Relaxed structures from a DFT study of B(OiPr)3 adsorbed on α-cristobalite SiO2(101) with 4.9 single silanols per nm²

They can include metastable forms and reference structures, such as a clean host or a free molecule. Learned potentials proposed many of the starting structures, and made any amorphous part.

A slab (BC9H37O67Si32), relaxed in r2SCAN+rVV10 with the first 40 atoms held:
146
Lattice="12.8567 0 0 -2.0524 12.6918 0 0 0 32" pbc="T T F"
H 7.08 2.814 5
H 3.353 5.987 5
H -0.375 9.16 5
H 8.755 12.333 5
H 1.73 0.184 5.474
H 10.859 3.357 5.474
H 7.132 6.53 5.474
H 3.405 9.703 5.474
O 5.86 1.102 6.332
O 2.133 4.275 6.332
O 11.262 7.448 6.332
O 7.535 10.621 6.332
Si 6.589 2.542 6.355
Si 2.862 5.715 6.355
Si -0.866 8.888 6.355
Si 8.264 12.061 6.355
Si 2.254 0.294 6.843
O 9.267 0.518 6.773
Si 11.383 3.467 6.843
O 5.539 3.691 6.773
Si 7.656 6.64 6.843
O 1.812 6.864 6.773
Si 3.929 9.813 6.843
O 10.941 10.037 6.773
O 0 2.816 6.898
O 9.129 5.989 6.898
O 5.402 9.162 6.898
O 1.675 12.335 6.898
Si 5.232 0.017 7.345
O 2.383 1.84 7.29
Si 1.505 3.19 7.345
O 11.512 5.013 7.29
Si 10.634 6.363 7.345
O 7.785 8.186 7.29
Si 6.907 9.536 7.345
O 4.058 11.358 7.29
O 7.806 2.577 7.414
O 4.078 5.75 7.414
O 0.351 8.923 7.414
O 9.48 12.096 7.414
Si 5.379 4.891 7.849
Si 10.778 11.239 7.849
Si 9.109 1.72 7.851
O 10.408 2.679 7.863
O 6.679 5.849 7.863
Si 1.649 8.062 7.85
O 2.951 9.019 7.865
O -0.773 12.19 7.865
O 5.232 0.641 8.84
O 1.532 3.848 8.812
O 10.67 7.01 8.82
O 6.906 10.174 8.83
O 5.203 4.292 9.338
O 1.446 7.46 9.336
O 10.557 10.671 9.345
O 8.951 1.149 9.352
O 0.141 2.125 10.218
Si 0.874 3.571 10.25
O 9.197 5.348 10.216
Si 4.607 0.405 10.312
Si 9.995 6.757 10.256
O 5.458 8.545 10.283
Si 6.262 9.95 10.294
O 1.773 11.676 10.294
O -0.185 4.742 10.593
O 8.983 7.963 10.595
O 3.597 1.612 10.685
O 5.277 11.17 10.668
Si 9.44 1.378 10.88
Si 5.689 4.531 10.864
Si 1.937 7.645 10.867
Si 11.067 10.845 10.87
O -0.326 10.19 11.046
O 10.911 0.766 11.143
O 7.154 3.907 11.13
O 3.41 7.031 11.086
O 9.561 2.949 11.24
O 5.821 6.102 11.193
O 2.043 9.208 11.25
O -1.642 12.402 11.284
O 5.781 0.421 11.423
Si 12.466 1.11 11.371
O 2.034 3.623 11.366
Si 8.698 4.306 11.357
O 11.153 6.754 11.388
Si 4.944 7.449 11.365
O 7.447 9.942 11.395
Si 1.211 10.587 11.35
Si -0.392 5.873 11.735
O 8.388 0.628 11.837
Si 3.357 2.786 11.783
O 4.632 3.78 11.829
O 0.891 6.853 11.821
Si 8.758 9.073 11.755
O 10.032 10.069 11.842
Si 5.078 12.304 11.815
O -0.144 1.817 12.825
O 8.917 4.997 12.822
O 1.435 11.268 12.803
O 5.085 8.033 12.87
H 0.785 1.883 13.098
H 9.828 4.976 13.148
O 2.954 2.209 13.237
O -0.742 5.153 13.157
H 8.689 7.409 13.248
H 5.968 8.277 13.172
O 8.45 8.34 13.174
H -0.396 4.262 13.287
O 4.995 11.694 13.305
H 6.049 2.097 13.439
H 1.008 10.93 13.601
H 4.169 11.377 13.686
H 3.554 1.69 13.812
H 1.856 0.305 14.13
H -1.329 10.787 14.116
C 6.036 2.44 14.474
H 5.311 3.251 14.565
H 10.405 12.067 14.57
H 7.025 2.841 14.702
H 4.243 9.099 14.849
C -1.557 11.528 14.884
O 4.394 0.779 15.068
C -0.409 12.495 15.076
H 6.438 0.502 15.285
C 5.716 1.308 15.42
O 0.755 11.697 15.41
B 2.04 12.17 15.393
H 1.948 9.563 15.648
O 3.06 11.309 15.677
H -1.772 11.001 15.816
H 0.481 1.403 15.904
C 4.04 9.157 15.918
C 1.37 0.824 16.16
C 2.803 9.981 16.19
H 2.207 1.512 16.275
H 3.903 8.14 16.288
H 4.904 9.599 16.419
C 5.675 1.739 16.87
H 4.932 2.526 17.013
H 1.188 0.321 17.113
H 6.649 2.126 17.174
H 5.426 0.897 17.519
C 2.469 10.077 17.665
H 1.581 10.692 17.824
H 2.274 9.085 18.075
H 3.307 10.516 18.21

A slab (BC9H37O67Si32), relaxed in r2SCAN+rVV10 with the first 40 atoms held:
146
Lattice="12.8567 0 0 -2.0524 12.6918 0 0 0 32" pbc="T T F"
H 7.08 2.814 5
H 3.353 5.987 5
H -0.375 9.16 5
H 8.755 12.333 5
H 1.73 0.184 5.474
H 10.859 3.357 5.474
H 7.132 6.53 5.474
H 3.405 9.703 5.474
O 5.86 1.102 6.332
O 2.133 4.275 6.332
O 11.262 7.448 6.332
O 7.535 10.621 6.332
Si 6.589 2.542 6.355
Si 2.862 5.715 6.355
Si -0.866 8.888 6.355
Si 8.264 12.061 6.355
Si 2.254 0.294 6.843
O 9.267 0.518 6.773
Si 11.383 3.467 6.843
O 5.539 3.691 6.773
Si 7.656 6.64 6.843
O 1.812 6.864 6.773
Si 3.929 9.813 6.843
O 10.941 10.037 6.773
O 0 2.816 6.898
O 9.129 5.989 6.898
O 5.402 9.162 6.898
O 1.675 12.335 6.898
Si 5.232 0.017 7.345
O 2.383 1.84 7.29
Si 1.505 3.19 7.345
O 11.512 5.013 7.29
Si 10.634 6.363 7.345
O 7.785 8.186 7.29
Si 6.907 9.536 7.345
O 4.058 11.358 7.29
O 7.806 2.577 7.414
O 4.078 5.75 7.414
O 0.351 8.923 7.414
O 9.48 12.096 7.414
Si 1.645 8.065 7.849
Si 10.778 11.239 7.848
Si 9.107 1.72 7.851
O 10.409 2.676 7.863
Si 5.377 4.895 7.859
O 6.682 5.845 7.863
O 2.954 9.014 7.867
O -0.772 12.19 7.864
O 5.261 0.614 8.844
O 1.556 3.833 8.82
O 10.658 7 8.826
O 6.947 10.148 8.835
O 1.392 7.496 9.34
O 10.557 10.678 9.344
O 8.93 1.154 9.352
O 5.178 4.366 9.376
O 0.132 2.102 10.184
Si 0.883 3.534 10.247
O 9.197 5.328 10.225
Si 4.637 0.356 10.307
Si 9.995 6.737 10.269
O 5.502 8.477 10.263
Si 6.296 9.893 10.286
O 1.795 11.633 10.32
O 3.61 1.562 10.632
O -0.174 4.705 10.583
O 8.989 7.942 10.632
O 5.286 11.113 10.604
Si 9.414 1.367 10.884
Si 5.643 4.545 10.921
Si 1.895 7.634 10.868
Si 11.074 10.857 10.866
O 3.374 7.008 11
O -0.318 10.204 11.025
O 10.894 0.764 11.118
O 7.121 3.937 11.133
O 9.51 2.932 11.274
O 2.013 9.174 11.345
O -1.641 12.413 11.287
O 5.805 0.384 11.423
Si 12.446 1.107 11.35
O 2.031 3.547 11.387
Si 8.668 4.305 11.372
O 5.726 6.093 11.389
O 11.162 6.71 11.39
Si 4.876 7.473 11.37
O 7.45 9.896 11.417
Si 1.211 10.578 11.403
Si -0.393 5.82 11.738
O 8.379 0.577 11.831
Si 3.357 2.695 11.758
O 4.611 3.71 11.85
O 0.89 6.8 11.825
Si 8.79 9.065 11.789
O 10.035 10.096 11.837
Si 5.091 12.227 11.769
O -0.183 1.847 12.793
O 8.857 5.007 12.832
O 4.969 8.305 12.761
O 1.376 11.266 12.862
H 0.723 1.811 13.132
O -0.709 5.058 13.145
O 3.01 1.973 13.181
H -0.508 4.113 13.169
H 9.762 5.05 13.168
O 8.665 8.375 13.248
H 4.999 10.522 13.157
O 4.941 11.485 13.199
H 3.378 1.092 13.317
H 8.391 7.452 13.273
H -0.731 9.023 13.291
H 2.315 5.113 13.575
H 4.446 8.115 13.56
H 1.446 10.661 13.627
H 3.795 6.031 13.889
H -0.508 7.5 14.182
C 3.08 5.331 14.323
C -0.846 8.531 14.259
H 10.947 8.537 14.501
H 3.617 4.41 14.552
H -0.587 11.238 14.621
H 6.003 9.369 14.733
O 1.348 9.379 14.956
B 2.179 8.293 15.115
H 3.792 10.538 15.138
O 1.647 7.055 15.239
O 3.546 8.474 15.16
C -0.065 9.266 15.324
H 0.702 4.64 15.538
C 2.44 5.896 15.573
C -0.573 10.674 15.556
C 5.61 9.546 15.733
C 4.103 9.688 15.751
H -1.592 10.637 15.942
H 6.068 10.459 16.115
C 1.501 4.908 16.232
H 3.219 6.207 16.277
H -0.096 8.7 16.261
H 0.053 11.204 16.277
H 5.913 8.71 16.369
H 2.04 4.003 16.514
H 1.049 5.34 17.126
C 3.58 9.846 17.166
H 2.495 9.959 17.183
H 4.018 10.734 17.625
H 3.858 8.977 17.768

A slab (BC9H37O67Si32), relaxed in r2SCAN+rVV10 with the first 40 atoms held:
146
Lattice="12.8567 0 0 -2.0524 12.6918 0 0 0 32" pbc="T T F"
H 7.08 2.814 5
H 3.353 5.987 5
H -0.375 9.16 5
H 8.755 12.333 5
H 1.73 0.184 5.474
H 10.859 3.357 5.474
H 7.132 6.53 5.474
H 3.405 9.703 5.474
O 5.86 1.102 6.332
O 2.133 4.275 6.332
O 11.262 7.448 6.332
O 7.535 10.621 6.332
Si 6.589 2.542 6.355
Si 2.862 5.715 6.355
Si -0.866 8.888 6.355
Si 8.264 12.061 6.355
Si 2.254 0.294 6.843
O 9.267 0.518 6.773
Si 11.383 3.467 6.843
O 5.539 3.691 6.773
Si 7.656 6.64 6.843
O 1.812 6.864 6.773
Si 3.929 9.813 6.843
O 10.941 10.037 6.773
O 0 2.816 6.898
O 9.129 5.989 6.898
O 5.402 9.162 6.898
O 1.675 12.335 6.898
Si 5.232 0.017 7.345
O 2.383 1.84 7.29
Si 1.505 3.19 7.345
O 11.512 5.013 7.29
Si 10.634 6.363 7.345
O 7.785 8.186 7.29
Si 6.907 9.536 7.345
O 4.058 11.358 7.29
O 7.806 2.577 7.414
O 4.078 5.75 7.414
O 0.351 8.923 7.414
O 9.48 12.096 7.414
Si 1.648 8.065 7.848
Si 9.105 1.718 7.857
O 10.408 2.672 7.864
Si 5.376 4.892 7.854
O 6.681 5.844 7.864
O 2.953 9.017 7.865
Si 10.783 11.239 7.852
O -0.774 12.197 7.863
O 5.249 0.681 8.807
O 1.541 3.83 8.824
O 10.676 6.989 8.827
O 6.904 10.16 8.841
O 1.416 7.486 9.336
O 8.915 1.157 9.364
O 5.171 4.327 9.355
O 10.617 10.674 9.357
Si 4.598 0.398 10.247
O 0.081 2.149 10.213
O 9.202 5.319 10.225
O 1.808 11.647 10.217
Si 0.864 3.566 10.256
Si 9.997 6.733 10.261
O 5.482 8.484 10.259
Si 6.28 9.896 10.312
O 3.544 1.571 10.601
O -0.164 4.762 10.593
O 8.989 7.948 10.577
O 5.276 11.1 10.712
Si 9.39 1.356 10.902
Si 5.641 4.511 10.895
Si 1.921 7.663 10.862
Si 11.095 10.883 10.891
O 3.385 7.012 11.037
O 10.868 0.755 11.137
O 7.119 3.905 11.113
O -0.283 10.29 11.146
O 5.779 0.457 11.34
O 9.497 2.92 11.297
O 5.742 6.062 11.328
O 2.064 9.221 11.265
O -1.66 12.447 11.284
Si 12.415 1.131 11.367
O 2.014 3.573 11.396
Si 8.658 4.297 11.367
O 11.145 6.731 11.4
Si 4.909 7.45 11.37
O 7.466 9.883 11.412
Si 1.276 10.625 11.367
Si 3.33 2.699 11.745
Si -0.386 5.877 11.748
O 4.603 3.692 11.834
O 0.876 6.885 11.824
Si 8.812 9.05 11.757
O 10.046 10.094 11.828
Si 5.014 12.279 11.795
O 8.362 0.558 11.864
O -0.218 1.851 12.819
O 8.83 5.017 12.823
O 5.1 8.227 12.765
O 1.543 11.324 12.818
H 2.472 11.335 13.105
H 0.688 1.808 13.157
O 2.989 1.975 13.166
H -0.442 4.204 13.227
H 9.73 5.047 13.173
O -0.681 5.137 13.17
H 8.505 7.363 13.174
O 8.724 8.302 13.191
O 4.528 11.721 13.232
H 3.331 1.081 13.29
H 4.871 7.896 13.651
H 2.892 6.532 13.753
H 7.313 11.19 13.757
H 5.034 11.181 13.868
H 2.041 7.977 14.341
C 2.425 6.996 14.625
H 6.792 8.918 14.561
H 8.65 10.589 14.73
C 7.603 10.891 14.766
H 1.577 6.372 14.911
H 4.603 5.399 15.226
C 6.759 9.743 15.273
O 5.385 10.227 15.343
H 1.048 11.299 15.3
O 4.48 8.029 15.404
H 7.508 11.754 15.428
B 4.328 9.383 15.589
H 3.458 11.877 15.578
C 3.412 7.107 15.767
O 3.126 9.876 15.983
C 4.072 5.787 16.099
C 2.944 11.268 16.328
C 1.455 11.538 16.282
H 3.319 5.054 16.39
H 1.258 12.59 16.497
H 2.914 7.52 16.648
H 8.219 8.894 16.591
C 7.197 9.273 16.645
H 4.785 5.899 16.916
H 6.556 8.47 17.009
H 0.941 10.932 17.03
H 7.174 10.101 17.357
H 4.612 11.324 17.699
C 3.542 11.533 17.696
H 3.397 12.577 17.976
H 3.055 10.904 18.444

A slab (BC9H37O67Si32), relaxed in r2SCAN+rVV10 with the first 40 atoms held:
146
Lattice="12.8567 0 0 -2.0524 12.6918 0 0 0 32" pbc="T T F"
H 7.08 2.814 5
H 3.353 5.987 5
H -0.375 9.16 5
H 8.755 12.333 5
H 1.73 0.184 5.474
H 10.859 3.357 5.474
H 7.132 6.53 5.474
H 3.405 9.703 5.474
O 5.86 1.102 6.332
O 2.133 4.275 6.332
O 11.262 7.448 6.332
O 7.535 10.621 6.332
Si 6.589 2.542 6.355
Si 2.862 5.715 6.355
Si -0.866 8.888 6.355
Si 8.264 12.061 6.355
Si 2.254 0.294 6.843
O 9.267 0.518 6.773
Si 11.383 3.467 6.843
O 5.539 3.691 6.773
Si 7.656 6.64 6.843
O 1.812 6.864 6.773
Si 3.929 9.813 6.843
O 10.941 10.037 6.773
O 0 2.816 6.898
O 9.129 5.989 6.898
O 5.402 9.162 6.898
O 1.675 12.335 6.898
Si 5.232 0.017 7.345
O 2.383 1.84 7.29
Si 1.505 3.19 7.345
O 11.512 5.013 7.29
Si 10.634 6.363 7.345
O 7.785 8.186 7.29
Si 6.907 9.536 7.345
O 4.058 11.358 7.29
O 7.806 2.577 7.414
O 4.078 5.75 7.414
O 0.351 8.923 7.414
O 9.48 12.096 7.414
Si 1.646 8.065 7.848
Si 9.104 1.718 7.857
O 10.408 2.672 7.865
Si 5.376 4.891 7.853
O 6.681 5.844 7.865
O 2.953 9.015 7.866
Si 10.782 11.239 7.853
O -0.774 12.196 7.863
O 5.252 0.683 8.807
O 1.545 3.829 8.824
O 10.676 6.989 8.828
O 6.911 10.167 8.838
O 1.403 7.49 9.337
O 8.914 1.156 9.365
O 5.171 4.317 9.351
O 10.614 10.675 9.357
Si 4.606 0.389 10.247
O 0.091 2.143 10.214
O 9.229 5.307 10.237
O 5.514 8.469 10.238
O 1.822 11.635 10.204
Si 0.875 3.561 10.259
Si 10.013 6.726 10.27
Si 6.293 9.889 10.307
O 3.548 1.556 10.61
O -0.15 4.757 10.602
O 8.998 7.933 10.599
O 5.275 11.079 10.717
Si 9.395 1.344 10.902
Si 5.649 4.5 10.887
Si 1.928 7.661 10.856
Si -1.757 10.877 10.89
O 3.395 7.009 10.996
O 10.876 0.746 11.128
O 7.13 3.898 11.099
O -0.276 10.283 11.13
O 5.79 0.447 11.336
O 9.501 2.906 11.31
O 5.748 6.052 11.313
Si 4.918 7.441 11.342
O 2.072 9.216 11.27
O -1.653 12.44 11.288
Si 12.42 1.124 11.365
O 2.027 3.566 11.396
Si 8.667 4.286 11.371
O 11.171 6.733 11.4
O 7.478 9.884 11.409
Si 1.282 10.621 11.357
Si 3.341 2.69 11.748
O 4.618 3.678 11.831
Si -0.365 5.874 11.756
O 0.905 6.875 11.838
Si 8.817 9.047 11.767
O 10.058 10.084 11.832
Si 5.02 12.263 11.795
O 8.372 0.536 11.863
O 5.086 8.213 12.741
O -0.219 1.847 12.817
O 8.824 5.004 12.83
O 1.539 11.334 12.803
H 2.464 11.335 13.103
H 0.685 1.8 13.16
O 3 1.972 13.174
H -0.445 4.194 13.223
H 9.72 5.04 13.186
O -0.659 5.135 13.178
H 8.475 7.38 13.195
O 8.711 8.314 13.209
O 4.524 11.712 13.234
H 3.332 1.074 13.293
H 3.163 6.11 13.488
H 4.726 7.898 13.592
H 4.993 11.118 13.846
H 7.246 10.985 13.965
C 3.115 5.864 14.549
H 6.561 8.722 14.634
H 2.271 5.186 14.685
H 4.03 5.339 14.834
H 8.469 10.297 15.024
C 7.437 10.644 14.985
H 2.045 7.659 15.062
O 4.09 7.949 15.209
H 0.862 11.425 15.177
C 2.921 7.099 15.402
C 6.504 9.52 15.376
O 5.155 10.072 15.353
B 4.027 9.298 15.478
H 3.298 11.854 15.541
H 7.318 11.489 15.666
O 2.838 9.856 15.817
C 2.727 11.234 16.241
C 1.258 11.593 16.177
H 1.117 12.643 16.442
H 7.8 8.546 16.78
C 6.798 8.978 16.759
C 2.791 6.777 16.876
H 0.692 10.981 16.883
H 1.914 6.151 17.047
H 6.086 8.197 17.034
H 3.674 6.236 17.222
H 2.679 7.689 17.462
H 6.752 9.778 17.501
C 3.298 11.384 17.637
H 4.353 11.114 17.659
H 3.202 12.418 17.974
H 2.752 10.744 18.334

A slab (BC9H37O67Si32), relaxed in r2SCAN+rVV10 with the first 40 atoms held:
146
Lattice="12.8567 0 0 -2.0524 12.6918 0 0 0 32" pbc="T T F"
H 7.08 2.814 5
H 3.353 5.987 5
H -0.375 9.16 5
H 8.755 12.333 5
H 1.73 0.184 5.474
H 10.859 3.357 5.474
H 7.132 6.53 5.474
H 3.405 9.703 5.474
O 5.86 1.102 6.332
O 2.133 4.275 6.332
O 11.262 7.448 6.332
O 7.535 10.621 6.332
Si 6.589 2.542 6.355
Si 2.862 5.715 6.355
Si -0.866 8.888 6.355
Si 8.264 12.061 6.355
Si 2.254 0.294 6.843
O 9.267 0.518 6.773
Si 11.383 3.467 6.843
O 5.539 3.691 6.773
Si 7.656 6.64 6.843
O 1.812 6.864 6.773
Si 3.929 9.813 6.843
O 10.941 10.037 6.773
O 0 2.816 6.898
O 9.129 5.989 6.898
O 5.402 9.162 6.898
O 1.675 12.335 6.898
Si 5.232 0.017 7.345
O 2.383 1.84 7.29
Si 1.505 3.19 7.345
O 11.512 5.013 7.29
Si 10.634 6.363 7.345
O 7.785 8.186 7.29
Si 6.907 9.536 7.345
O 4.058 11.358 7.29
O 7.806 2.577 7.414
O 4.078 5.75 7.414
O 0.351 8.923 7.414
O 9.48 12.096 7.414
Si 5.379 4.892 7.849
Si 9.105 1.719 7.855
O 10.408 2.674 7.864
O 6.679 5.849 7.863
Si 1.65 8.064 7.852
O 2.952 9.02 7.864
Si 10.782 11.239 7.853
O -0.775 12.196 7.863
O 5.229 0.674 8.815
O 1.527 3.839 8.82
O 10.647 7.009 8.823
O 6.917 10.17 8.829
O 5.198 4.304 9.342
O 1.456 7.479 9.345
O 8.918 1.154 9.36
O 10.607 10.669 9.355
O 0.059 2.183 10.227
O 9.176 5.365 10.246
Si 4.567 0.45 10.264
Si 0.839 3.603 10.255
Si 9.968 6.779 10.262
O 5.441 8.568 10.297
Si 6.247 9.971 10.28
O 1.748 11.716 10.274
O 3.55 1.658 10.606
O -0.181 4.813 10.576
O 8.953 7.989 10.594
O 5.258 11.208 10.59
Si 9.393 1.378 10.895
Si 5.661 4.548 10.875
Si 1.928 7.697 10.881
Si 11.076 10.887 10.892
O 10.863 0.771 11.149
O 3.395 7.078 11.133
O 7.125 3.932 11.158
O 5.79 6.12 11.209
O 2.053 9.265 11.232
O -0.311 10.289 11.163
O 9.509 2.947 11.258
O -1.679 12.455 11.264
O 5.752 0.506 11.36
Si 12.412 1.147 11.376
O 1.986 3.63 11.395
Si 8.671 4.319 11.383
O 11.128 6.796 11.392
Si 4.935 7.478 11.393
O 7.419 9.99 11.399
Si 1.242 10.651 11.397
Si 3.323 2.79 11.746
Si -0.406 5.928 11.734
Si 8.736 9.114 11.743
Si 5.006 12.323 11.74
O 4.587 3.793 11.82
O 0.865 6.922 11.828
O 10.02 10.093 11.825
O 8.345 0.605 11.86
O -0.202 1.847 12.829
O 8.909 4.995 12.851
O 5.124 8.074 12.89
O 1.494 11.284 12.873
O -0.76 5.19 13.144
O 4.554 11.631 13.13
H 0.7 1.785 13.173
O 2.977 2.104 13.181
H 9.823 4.966 13.169
H 6.029 8.154 13.215
O 8.4 8.399 13.168
H 2.417 11.282 13.171
H -0.38 4.317 13.296
H 8.76 7.518 13.318
H 3.534 1.385 13.494
H 8.723 12.121 13.49
H 6.154 2.329 13.559
H 5.116 11.147 13.747
H 6.703 3.903 14.14
H 9.736 11.002 14.417
C 6.374 2.912 14.455
C 9.047 11.844 14.494
H 3.564 9.543 14.628
H 8.338 2.075 14.663
H 11.625 0.003 14.93
H 7.303 10.652 14.877
H 5.455 3.019 15.038
C 7.447 2.234 15.278
C 7.854 11.476 15.348
O 7.003 12.636 15.396
H 3.178 11.88 15.467
O 6.929 0.947 15.671
C 3.311 9.74 15.672
B 5.669 12.533 15.655
H 2.238 9.593 15.797
O 5.117 11.286 15.844
C 3.7 11.143 16.087
H 8.215 3.998 16.245
H 3.837 9.006 16.287
C 7.825 3.016 16.52
H 8.893 10.191 16.729
C 8.242 11.067 16.756
H 8.591 2.486 17.087
H 6.95 3.158 17.158
H 8.779 11.882 17.246
H 7.357 10.822 17.343
C 3.407 11.421 17.548
H 2.338 11.317 17.745
H 3.708 12.434 17.815
H 3.944 10.711 18.18

The free adsorbate (BC9H21O3), relaxed in r2SCAN+rVV10:
34
BC9H21O3
B 0.045 -0.09 -0.309
C 0.377 -2.302 1.921
C 0.797 -2.276 0.464
C 2.061 -3.07 0.209
O 1.063 -0.919 0.07
H 1.173 -1.893 2.548
H 0.175 -3.325 2.244
H -0.527 -1.71 2.069
H -0.018 -2.663 -0.155
H 1.914 -4.117 0.478
H 2.343 -3.018 -0.843
H 2.883 -2.671 0.807
C -2.761 1.097 0.494
C -2.324 0.306 -0.725
C -3.427 -0.571 -1.277
O -1.235 -0.562 -0.365
H -1.939 1.707 0.868
H -3.593 1.757 0.245
H -3.085 0.417 1.285
H -1.974 0.997 -1.498
H -4.279 0.036 -1.585
H -3.073 -1.137 -2.139
H -3.762 -1.278 -0.514
C 1.737 2.886 -1.53
C 1.643 1.735 -0.551
C 1.912 2.162 0.879
O 0.309 1.207 -0.647
H 1.017 3.663 -1.267
H 2.738 3.321 -1.512
H 1.524 2.547 -2.544
H 2.348 0.947 -0.833
H 1.196 2.93 1.182
H 1.823 1.311 1.555
H 2.919 2.573 0.975
